Relaxed crystal structures

Cs2GeBrCl3 (Imm2), relaxed in r2SCAN+rVV10:
{"group": "Imm2", "cell": {"a": 5.427, "b": 17.112, "c": 5.304}, "sites": [["Cs", "4d", 0, 0.3552, 0], ["Ge", "2a", 0, 0, 0.0169], ["Br", "2b", 0, 0.5, 0.4962], ["Cl", "2a", 0, 0, 0.4658], ["Cl", "4d", 0, 0.1564, 0.011]]}

Cs3Ge3BrCl8 (Cm), relaxed in r2SCAN+rVV10:
{"group": "Cm", "cell": {"a": 13.206, "b": 7.576, "c": 9.369, "beta": 90.64}, "sites": [["Cs", "2a", 0, 0, 0], ["Cs", "2a", 0.6654, 0, 0.3388], ["Cs", "2a", 0.3343, 0, 0.6745], ["Ge", "2a", 0.993, 0, 0.493], ["Ge", "2a", 0.6657, 0, 0.8224], ["Ge", "2a", 0.3367, 0, 0.1519], ["Br", "2a", 0.1568, 0, 0.3498], ["Cl", "2a", 0.8166, 0, 0.6824], ["Cl", "2a", 0.4919, 0, 0.0213], ["Cl", "4b", 0.9184, 0.2299, 0.3558], ["Cl", "4b", 0.5873, 0.2297, 0.688], ["Cl", "4b", 0.2619, 0.2297, 0.0135]]}

Cs4Ge2BrCl7 (Cm), relaxed in r2SCAN+rVV10:
{"group": "Cm", "cell": {"a": 7.517, "b": 17.049, "c": 7.562, "beta": 89.33}, "sites": [["Cs", "4b", 0, 0.3573, 0], ["Cs", "4b", 0.4902, 0.3562, 0.5091], ["Ge", "2a", -0.0032, 0, 0.9966], ["Ge", "2a", 0.5064, 0, 0.5065], ["Br", "2a", 0.2291, 0, 0.2439], ["Cl", "2a", 0.7285, 0, 0.7387], ["Cl", "2a", 0.2207, 0, 0.7706], ["Cl", "2a", 0.7258, 0, 0.2758], ["Cl", "4b", -0.0062, 0.1571, 0.9975], ["Cl", "4b", 0.5026, 0.1568, 0.5072]]}

Cs6Ge3Br2Cl10 (Cm), relaxed in r2SCAN+rVV10:
{"group": "Cm", "cell": {"a": 7.545, "b": 17.067, "c": 11.918, "beta": 107.55}, "sites": [["Cs", "4b", 0, 0.3572, 0], ["Cs", "4b", 0.6644, 0.3552, 0.3388], ["Cs", "4b", 0.3279, 0.3563, 0.6741], ["Ge", "2a", 0.9951, 0, 0.9973], ["Ge", "2a", 0.6693, 0, 0.3343], ["Ge", "2a", 0.3452, 0, 0.6722], ["Br", "2a", 0.31, 0, 0.1629], ["Br", "2a", 0.9843, 0, 0.5006], ["Cl", "2a", 0.6454, 0, 0.8277], ["Cl", "2a", 0.1449, 0, 0.8476], ["Cl", "2a", 0.8153, 0, 0.1826], ["Cl", "2a", 0.4869, 0, 0.5186], ["Cl", "4b", 0.9929, 0.1569, 0.9985], ["Cl", "4b", 0.6659, 0.1566, 0.3349], ["Cl", "4b", 0.3409, 0.1568, 0.6726]]}

Cs4Ge2ICl7 (Cm), relaxed in r2SCAN+rVV10:
{"group": "Cm", "cell": {"a": 7.723, "b": 17.072, "c": 7.685, "beta": 88.44}, "sites": [["Cs", "4b", 0, 0.3561, 0], ["Cs", "4b", 0.4648, 0.3538, 0.5267], ["Ge", "2a", 0.9804, 0, 0.994], ["Ge", "2a", 0.5037, 0, 0.518], ["I", "2a", 0.2212, 0, 0.2592], ["Cl", "2a", 0.7209, 0, 0.7514], ["Cl", "2a", 0.2006, 0, 0.7735], ["Cl", "2a", 0.7165, 0, 0.2892], ["Cl", "4b", 0.9716, 0.157, 0.9949], ["Cl", "4b", 0.5017, 0.1563, 0.5228]]}

Cs2GeBrCl3 (Aem2), relaxed in r2SCAN+rVV10:
{"group": "Aem2", "cell": {"a": 7.642, "b": 17.059, "c": 7.568}, "sites": [["Cs", "8d", 0.7402, 0.6061, 0], ["Ge", "4c", 0.7402, 0.25, 0.0074], ["Br", "4c", 0.9883, 0.25, 0.2364], ["Cl", "4c", 0.5133, 0.25, 0.2316], ["Cl", "8d", 0.7388, 0.4066, 0.0034]]}

Cs2GeBrCl3 (Aem2), relaxed in r2SCAN:
{"group": "Aem2", "cell": {"a": 7.824, "b": 17.187, "c": 7.675}, "sites": [["Cs", "8d", 0.7371, 0.6064, 0], ["Ge", "4c", 0.7401, 0.25, 0.0082], ["Br", "4c", 0.9822, 0.25, 0.2312], ["Cl", "4c", 0.5193, 0.25, 0.2256], ["Cl", "8d", 0.7347, 0.4061, 0.0034]]}

Cs2GeBrCl3 (Cm), relaxed in r2SCAN+rVV10:
{"group": "Cm", "cell": {"a": 7.483, "b": 7.541, "c": 9.444, "beta": 112.95}, "sites": [["Cs", "2a", 0.6335, 0, 0.267], ["Cs", "2a", 0.3543, 0, 0.7085], ["Ge", "2a", 0.0092, 0, 0.0043], ["Br", "2a", 0.8341, 0, 0.6682], ["Cl", "2a", 0.1552, 0, 0.3017], ["Cl", "4b", 0.2251, 0.23, -0.0042]]}

Cs2GeBrCl3 (Aem2), relaxed in r2SCAN+rVV10:
{"group": "Aem2", "cell": {"a": 17.339, "b": 7.543, "c": 7.483}, "sites": [["Cs", "4c", 0.1141, 0.25, 0.5001], ["Cs", "4c", 0.3938, 0.25, 0.5], ["Ge", "4c", 0.2566, 0.25, 0.0065], ["Br", "4c", 0.092, 0.25, 0.0009], ["Cl", "4c", 0.4093, 0.25, 0.0019], ["Cl", "8d", 0.2565, 0.4798, 0.2267]]}

Cs3Ge3BrCl8 (Cm), relaxed in r2SCAN+rVV10:
{"group": "Cm", "cell": {"a": 7.605, "b": 7.576, "c": 16.276, "beta": 89.62}, "sites": [["Cs", "2a", 0, 0, 0], ["Cs", "2a", -0.0048, 0, 0.3369], ["Cs", "2a", -0.006, 0, 0.6664], ["Ge", "2a", 0.48, 0, 0.1697], ["Ge", "2a", 0.4799, 0, 0.4964], ["Ge", "2a", 0.478, 0, 0.8248], ["Br", "2a", 0.5028, 0, 0.0121], ["Cl", "2a", 0.4976, 0, 0.3493], ["Cl", "2a", 0.4956, 0, 0.678], ["Cl", "4b", 0.2681, 0.2295, 0.1743], ["Cl", "4b", 0.2668, 0.2297, 0.5014], ["Cl", "4b", 0.2654, 0.23, 0.8302]]}

Cs3Ge3BrCl8 (Pmn21), relaxed in r2SCAN+rVV10:
{"group": "Pmn2_1", "cell": {"a": 7.573, "b": 16.249, "c": 7.61}, "sites": [["Cs", "2a", 0, 0.0002, 0], ["Cs", "2a", 0, 0.3354, 0.9935], ["Cs", "2a", 0, 0.6649, 0.9938], ["Ge", "2a", 0, 0.1686, 0.4779], ["Ge", "2a", 0, 0.4956, 0.4782], ["Ge", "2a", 0, 0.8236, 0.4777], ["Br", "2a", 0, 0.0104, 0.5033], ["Cl", "2a", 0, 0.3479, 0.4968], ["Cl", "2a", 0, 0.6763, 0.4979], ["Cl", "4b", 0.2298, 0.1707, 0.2658], ["Cl", "4b", 0.23, 0.4989, 0.2652], ["Cl", "4b", 0.2301, 0.8266, 0.2654]]}

Cs3Ge3BrCl8 (Amm2), relaxed in r2SCAN+rVV10:
{"group": "Amm2", "cell": {"a": 16.041, "b": 7.574, "c": 7.595}, "sites": [["Cs", "2a", 0, 0, 0], ["Cs", "4c", 0.3353, 0, 0.9941], ["Ge", "4c", 0.1734, 0, 0.4789], ["Ge", "2b", 0.5, 0, 0.4791], ["Br", "2a", 0, 0, 0.5025], ["Cl", "4c", 0.336, 0, 0.4962], ["Cl", "8f", 0.1726, 0.2293, 0.2671], ["Cl", "4e", 0.5, 0.2291, 0.2668]]}
